Relaxed surfaces of Te11Sb5 (R-3m)

Miller indices refer to the conventional cell with roughly a = 4.3 Å, c = 102.4 Å. A slab's termination, or an adsorbate's site, needn't be the most stable one. Unless it was free, the lattice is the bulk crystal's, which may come from another functional.

A (0001) slab (5 Sb and 11 Te atoms), relaxed in r2SCAN+rVV10 with the first 10 atoms held:
16
Lattice="4.2227 0 0 -2.1113 3.6569 0 0 0 45.6473" pbc="T T F"
Sb 0 0 12.884
Te 2.111 1.219 14.609
Te 0 0 17.674
Sb 2.111 1.219 19.453
Te 0 2.438 21.232
Te 2.111 1.219 24.298
Sb 0 2.438 26.023
Te 0 0 28.035
Sb 2.111 1.219 30.038
Te 0 2.438 31.767
Te 0 0 7.149
Sb 2.111 1.219 8.866
Te 0 2.438 10.87
Te 2.111 1.219 34.899
Te 0 2.438 36.709
Te 0 0 38.505

A (0001) slab (5 Sb and 11 Te atoms), relaxed in r2SCAN+rVV10 with the first 10 atoms held:
16
Lattice="4.2227 0 0 -2.1113 3.6569 0 0 0 45.7014" pbc="T T F"
Te 2.111 1.219 13.764
Sb 0 2.438 15.488
Te 0 0 17.5
Sb 2.111 1.219 19.504
Te 0 2.438 21.232
Te 2.111 1.219 24.352
Te 0 2.438 26.162
Te 0 0 27.973
Te 0 2.438 31.093
Sb 0 0 32.821
Te 0 0 7.15
Sb 2.111 1.219 8.916
Te 0 2.438 10.706
Te 2.111 1.219 34.83
Sb 0 2.438 36.835
Te 0 0 38.55
